Relaxed structures from a DFT study of these cases:
- the reaction Hf(NEtMe)4 → HfC12H32N4* (in which the surface's N-Si bond parts; Hf(NEtMe)4 = tetrakis(ethylmethylamido)hafnium) on amorphous Si3N4 with 4.3 NH2 and 4.3 NH per nm²
- the reaction N-H* + Hf(NEtMe)4 → N-Hf(NEtMe)3* + HNEtMe (Hf(NEtMe)4 = tetrakis(ethylmethylamido)hafnium) on amorphous Si3N4 with 4.3 NH2 and 4.3 NH per nm²
- tetrakis(ethylmethylamido)hafnium adsorbed on amorphous Si3N4 with 4.3 NH2 and 4.3 NH per nm²

They can include metastable forms and reference structures, such as a clean host or a free molecule. Learned potentials proposed many of the starting structures, and made any amorphous part.

A slab (H56N92Si62), relaxed in r2SCAN+rVV10 with the first 78 atoms held:
210
Lattice="14.8504 0 0 -0.2059 15.6823 0 0 0 32.5" pbc="T T F"
H 13.02 4.703 6
H 5.492 12.544 6
H 11.577 2.737 6.169
H 2.224 5.796 6.18
H 4.048 10.578 6.169
H 9.546 13.637 6.18
H 4.895 0.087 6.398
H 6.408 2.757 6.418
H 12.217 7.928 6.398
H 13.73 10.598 6.418
H 0.223 4.558 6.589
H 7.545 12.399 6.589
H 4.157 3.87 6.727
H 11.479 11.711 6.727
H 0.017 7.137 6.786
H 7.34 14.978 6.786
Si 12.192 3.86 6.898
Si 4.664 11.701 6.898
H 9.923 7.277 7.009
H 2.395 15.118 7.009
H 13.265 0.943 7.178
H 5.736 8.784 7.178
N 12.342 7.451 7.282
N 4.814 15.292 7.282
H 1.965 1.413 7.474
N 8.97 2.868 7.483
N 0.587 4.529 7.536
Si 2.178 5.07 7.478
H 9.287 9.254 7.474
N 1.441 10.709 7.483
N 7.909 12.37 7.536
Si 9.501 12.911 7.478
N 3.631 4.099 7.553
H 8.647 6.42 7.608
H 5.314 6.986 7.606
N 10.953 11.94 7.553
H 1.118 14.262 7.608
H 12.636 14.827 7.606
Si 7.124 2.7 7.714
N 10.98 4.927 7.706
Si 14.446 10.541 7.714
N 3.452 12.768 7.706
N 5.484 6.014 7.828
N 12.807 13.855 7.828
Si 10.975 6.671 7.867
Si 13.918 7.426 7.882
Si 3.447 14.512 7.867
Si 6.389 15.267 7.882
N 8.33 5.551 8.019
N 0.802 13.392 8.019
N 13.073 3.293 8.276
N 5.545 11.134 8.276
N 2.119 1.667 8.433
Si 9.514 4.366 8.401
N 9.441 9.508 8.433
Si 1.986 12.207 8.401
N 6.909 1.189 8.522
Si 13.011 1.568 8.501
N 14.232 9.03 8.522
Si 5.483 9.41 8.501
Si 4.238 5.205 8.708
Si 11.56 13.046 8.708
Si 14.318 4.451 8.774
Si 6.811 5.541 8.783
N 2.79 6.118 8.84
Si 6.79 12.292 8.774
Si 14.133 13.382 8.783
N 10.112 13.959 8.84
Si 9.845 1.893 8.914
N 6.641 3.792 8.904
Si 2.317 9.734 8.914
N 13.964 11.633 8.904
N 11.346 1.037 8.985
N 3.818 8.878 8.985
N 14.023 6.166 9.137
N 6.495 14.007 9.137
N 10.729 7.092 9.543
N 3.201 14.934 9.543
Si 3.167 1.045 9.624
N 14.382 1.144 9.569
Si 0.954 2.165 9.62
N 6.871 8.95 9.57
Si 10.463 8.861 9.626
Si 8.272 10.006 9.619
N 9.874 3.398 9.788
Si 2.971 7.551 9.781
N 2.352 11.219 9.778
Si 10.211 15.389 9.835
N 9.018 0.719 9.883
N 1.544 8.529 9.938
N 0.451 3.772 10.014
N 11.955 9.508 9.987
Si 12.873 10.921 10.031
N 7.761 11.611 9.994
N 4.626 1.756 10.064
Si 5.554 3.207 10.139
Si 7.382 1.163 10.23
Si -0.117 8.896 10.21
N 4.526 4.586 10.293
N 12 12.356 10.338
N 13.745 14.2 10.319
N 6.46 6.286 10.417
N 2.119 1.79 10.819
Si 13.832 6.309 10.839
N 9.463 9.674 10.813
Si 6.297 14.224 10.822
Si 7.075 7.797 10.944
Si 14.315 15.679 10.909
N 6.838 2.604 11.148
Si 11.025 6.237 11.116
N 14.122 10.287 11.077
Si 3.501 14.083 11.088
N 3.982 7.403 11.176
N 6.376 0.16 11.263
N 12.528 5.299 11.276
Si 4.991 5.923 11.299
N 13.723 7.923 11.257
N 5.015 13.203 11.3
Si 2.694 11.236 11.439
N 10.836 15.198 11.449
Si 10.19 3.371 11.453
Si 13.048 13.175 11.509
Si 4.914 0.996 11.645
N 0.427 5.909 11.639
Si 12.291 8.843 11.595
Si 8.043 12.194 11.6
N 7.747 13.836 11.567
Si 0.683 4.262 11.666
N 8.474 7.226 11.748
N 2.431 12.907 11.695
N 0.881 15.081 11.657
N 11.727 2.626 11.817
N 9.987 5.045 11.834
N 4.243 10.518 11.819
N 11.124 7.669 12.13
Si 4.55 8.807 12.173
Si 10.041 10.51 12.237
N 9.654 12.175 12.199
N 3.546 15.468 12.163
N 13.681 0.691 12.275
Si 11.936 0.917 12.267
Si 2.639 2.446 12.323
N 6.281 8.613 12.277
Si 12.731 3.942 12.402
N 2.22 4.082 12.418
Si 5.236 11.844 12.407
N 14.48 12.53 12.366
Si 0.997 13.534 12.405
H 7.924 14.316 12.445
N 9.138 2.476 12.457
H 0.567 6.449 12.482
N 1.589 10.474 12.5
Si -0.063 10.853 12.526
Si 10.439 13.757 12.525
N 14.383 3.385 12.606
N 11.696 10.184 12.55
N 6.908 11.339 12.598
N 4.31 2.268 12.653
Si 7.529 2.951 12.68
Si 8.646 5.748 12.674
N 4.762 5.527 12.94
Si 9.544 7.983 12.883
N 12.088 13.496 12.894
Si 1.928 15.655 12.901
N 7.466 4.611 13.083
H 9.607 1.962 13.196
Si 3.187 5.237 13.17
H 1.983 9.822 13.168
Si 7.234 9.757 13.24
Si 14.665 1.796 13.255
N 9.003 9.578 13.331
N 1.582 1.536 13.378
H 6.55 4.979 13.363
H 12.118 10.396 13.448
H 4.74 2.467 13.549
N 3.816 8.564 13.736
H 12.411 13.005 13.716
N 9.454 14.302 13.818
N 11.349 0.889 13.909
N 4.637 12.374 13.94
N 1.518 14.303 13.897
H 6.889 1.087 13.987
N 6.822 2.097 14.013
N 12.324 4.534 13.967
N 9.201 6.727 14.009
N 14.106 10.244 14.007
H 11.416 4.959 14.088
H 4.207 7.705 14.116
H 4.601 13.376 14.074
H 14.191 9.247 14.167
H 9.534 15.231 14.2
H 11.623 0.049 14.408
H 11.756 1.667 14.419
N 2.278 5.962 14.376
H 4.099 9.313 14.363
H 9.007 13.63 14.42
H 2.187 13.832 14.492
H 1.367 5.607 14.62
H 2.472 6.889 14.723
H 12.563 3.942 14.751
H 9.761 6.43 14.791
N 6.528 9.688 14.821
H 14.439 10.727 14.832
H 5.028 11.917 14.753
N 14.024 1.762 14.866
H 7.118 2.425 14.923
H 13.896 0.822 15.223
H 6.421 8.741 15.168
H 14.629 2.248 15.519
H 7.049 10.21 15.515

A slab (C12H88HfN96Si62), relaxed in r2SCAN+rVV10 with the first 78 atoms held:
259
Lattice="14.8504 0 0 -0.2059 15.6823 0 0 0 32.5" pbc="T T F"
H 13.02 4.703 6
H 5.492 12.544 6
H 11.577 2.737 6.169
H 2.224 5.796 6.18
H 4.048 10.578 6.169
H 9.546 13.637 6.18
H 4.895 0.087 6.398
H 6.408 2.757 6.418
H 12.217 7.928 6.398
H 13.73 10.598 6.418
H 0.223 4.558 6.589
H 7.545 12.399 6.589
H 4.157 3.87 6.727
H 11.479 11.711 6.727
H 0.017 7.137 6.786
H 7.34 14.978 6.786
Si 12.192 3.86 6.898
Si 4.664 11.701 6.898
H 9.923 7.277 7.009
H 2.395 15.118 7.009
H 13.265 0.943 7.178
H 5.736 8.784 7.178
N 12.342 7.451 7.282
N 4.814 15.292 7.282
H 1.965 1.413 7.474
N 8.97 2.868 7.483
N 0.587 4.529 7.536
Si 2.178 5.07 7.478
H 9.287 9.254 7.474
N 1.441 10.709 7.483
N 7.909 12.37 7.536
Si 9.501 12.911 7.478
N 3.631 4.099 7.553
H 8.647 6.42 7.608
H 5.314 6.986 7.606
N 10.953 11.94 7.553
H 1.118 14.262 7.608
H 12.636 14.827 7.606
Si 7.124 2.7 7.714
N 10.98 4.927 7.706
Si 14.446 10.541 7.714
N 3.452 12.768 7.706
N 5.484 6.014 7.828
N 12.807 13.855 7.828
Si 10.975 6.671 7.867
Si 13.918 7.426 7.882
Si 3.447 14.512 7.867
Si 6.389 15.267 7.882
N 8.33 5.551 8.019
N 0.802 13.392 8.019
N 13.073 3.293 8.275
N 5.545 11.134 8.275
N 2.119 1.667 8.433
Si 9.514 4.366 8.401
N 9.441 9.508 8.433
Si 1.986 12.207 8.401
N 6.909 1.189 8.522
Si 13.011 1.568 8.501
N 14.232 9.03 8.522
Si 5.483 9.41 8.501
Si 4.238 5.205 8.708
Si 11.56 13.046 8.708
Si 14.318 4.451 8.774
Si 6.811 5.541 8.783
N 2.79 6.118 8.839
Si 6.79 12.292 8.774
Si 14.133 13.382 8.783
N 10.112 13.959 8.839
Si 9.845 1.893 8.914
N 6.641 3.792 8.904
Si 2.317 9.734 8.914
N 13.964 11.633 8.904
N 11.346 1.037 8.985
N 3.818 8.878 8.985
N 14.023 6.166 9.137
N 6.495 14.007 9.137
N 10.729 7.092 9.543
N 3.201 14.934 9.543
Si 3.164 1.045 9.628
N 14.38 1.136 9.561
Si 0.948 2.16 9.612
N 6.865 8.941 9.577
Si 10.464 8.862 9.625
Si 8.269 9.999 9.622
N 9.86 3.401 9.783
Si 2.995 7.553 9.776
N 2.339 11.222 9.777
Si 10.208 15.389 9.835
N 9.016 0.724 9.885
N 1.546 8.515 9.941
N 0.454 3.765 10.014
N 11.953 9.512 9.994
Si 12.877 10.92 10.034
N 7.764 11.607 9.99
N 4.626 1.759 10.054
Si 5.546 3.209 10.115
Si 7.373 1.166 10.232
Si 14.731 8.898 10.2
N 4.506 4.574 10.292
N 12.001 12.353 10.34
N 13.743 14.197 10.318
N 6.427 6.271 10.437
N 2.1 1.78 10.815
N 9.463 9.668 10.813
Si 6.304 14.231 10.822
Si 13.82 6.3 10.851
Si 14.321 15.675 10.906
Si 7.062 7.775 10.952
Si 11.019 6.229 11.124
N 14.139 10.287 11.067
Si 3.514 14.106 11.096
N 6.796 2.605 11.165
N 3.979 7.405 11.194
N 13.718 7.922 11.23
N 6.373 0.162 11.258
N 12.529 5.29 11.303
N 5.019 13.213 11.293
Si 10.171 3.356 11.441
Si 4.943 5.889 11.351
Si 2.714 11.241 11.424
N 10.841 15.192 11.444
Si 13.049 13.173 11.507
H 1.132 6.502 11.564
Si 12.293 8.836 11.598
Si 8.057 12.202 11.59
N 7.76 13.844 11.558
N 0.891 15.051 11.635
Si 4.932 1.032 11.657
Si 0.696 4.243 11.683
N 8.472 7.21 11.744
N 2.465 12.908 11.732
N 11.707 2.601 11.769
N 9.985 5.029 11.842
N 0.352 5.883 11.752
N 4.27 10.531 11.757
N 11.126 7.659 12.138
Si 4.571 8.828 12.147
Si 10.049 10.508 12.234
N 9.663 12.173 12.197
N 3.542 15.507 12.158
N 13.69 0.693 12.267
Si 11.945 0.903 12.256
Si 2.61 2.437 12.32
N 6.293 8.615 12.293
N 9.13 2.451 12.438
Si 12.704 3.886 12.379
Si 5.257 11.853 12.39
N 14.48 12.518 12.365
Si 0.997 13.518 12.404
H 7.928 14.317 12.443
N 2.214 4.073 12.468
N 1.61 10.472 12.485
Si -0.047 10.844 12.519
Si 10.446 13.76 12.531
N 14.355 3.39 12.601
N 11.708 10.183 12.551
N 6.92 11.349 12.585
N 4.282 2.24 12.733
Si 7.532 2.925 12.704
Si 8.633 5.73 12.676
H 4.723 3.161 12.768
Si 9.539 7.971 12.878
N 12.097 13.503 12.894
Si 1.922 15.643 12.882
N 4.731 5.412 12.962
N 7.453 4.594 13.084
H 9.586 1.919 13.172
H 2.004 9.829 13.161
Si 7.249 9.775 13.236
Si 14.657 1.805 13.28
H 6.519 4.972 13.313
N 9.014 9.569 13.326
N 1.557 1.498 13.355
Si 3.191 5.105 13.49
H 12.093 10.323 13.478
H 1.193 6.344 13.594
N 3.812 8.704 13.705
H 12.426 13.037 13.726
H 2.467 7.367 13.757
N 9.469 14.315 13.819
N 11.358 0.932 13.895
H 7.056 0.977 13.896
N 1.484 14.311 13.893
N 7.01 1.979 14.043
N 12.171 4.189 14.012
N 2.125 6.426 13.999
N 9.19 6.717 14.008
N 14.16 10.22 14.005
N 4.778 12.383 13.956
H 3.869 12.812 14.048
H 11.239 4.58 14.085
H 3.971 9.553 14.236
H 9.598 15.238 14.206
H 11.517 1.845 14.311
H 4.193 7.949 14.267
H 14.502 9.309 14.287
H 9.004 13.658 14.424
H 11.756 0.227 14.504
H 6.129 2.192 14.483
H 12.8 4.765 14.558
H 2.065 13.901 14.608
H 14.409 6.275 14.709
H 4.991 11.776 14.735
H 9.766 6.412 14.777
N 6.586 9.793 14.838
H 14.275 10.848 14.79
N 14.199 1.86 14.93
H 1.896 2.747 15.017
H 4.307 2.659 15.084
H 13.345 2.346 15.16
H 5.272 4.13 15.206
H 1.077 4.271 15.207
N 3.214 4.434 15.214
H 13.59 7.708 15.305
H 6.642 8.896 15.304
H 7.08 10.46 15.422
H 14.303 1.015 15.474
C 1.959 3.702 15.536
C 4.392 3.619 15.604
C 14.172 6.831 15.619
H 5.664 7.311 15.572
H 13.488 6.21 16.224
H 4.446 9.614 16.306
Hf 2.377 6.278 16.354
N 0.519 7.164 16.361
H 5.147 5.972 16.539
C 5.214 7.066 16.548
H 1.884 3.523 16.607
N 3.857 7.608 16.648
H 2.756 9.376 16.776
H 13.672 9.385 16.759
H 0.512 9.906 16.773
C 3.776 9.025 16.945
C 4.565 3.358 17.089
H 5.432 2.707 17.221
C 14.603 9.35 17.328
H 3.703 2.853 17.528
H 7.133 6.99 17.514
C 0.212 7.915 17.573
H 6.349 8.564 17.643
H 4.744 4.267 17.66
C 6.172 7.487 17.656
H 0.307 4.698 17.822
H 4.037 9.246 17.988
N 2.205 5.444 18.243
H 14.289 7.388 18.158
H 1.106 7.934 18.208
H 14.429 9.86 18.278
C 1.047 4.652 18.63
H 5.789 7.225 18.643
H 1.327 3.585 18.728
H 4.09 6.008 18.959
C 3.183 5.517 19.309
H 3.465 4.518 19.679
C 0.369 5.073 19.934
H 0.139 6.14 19.93
H 14.286 4.521 20.059
H 2.821 6.09 20.174
H 0.994 4.863 20.802
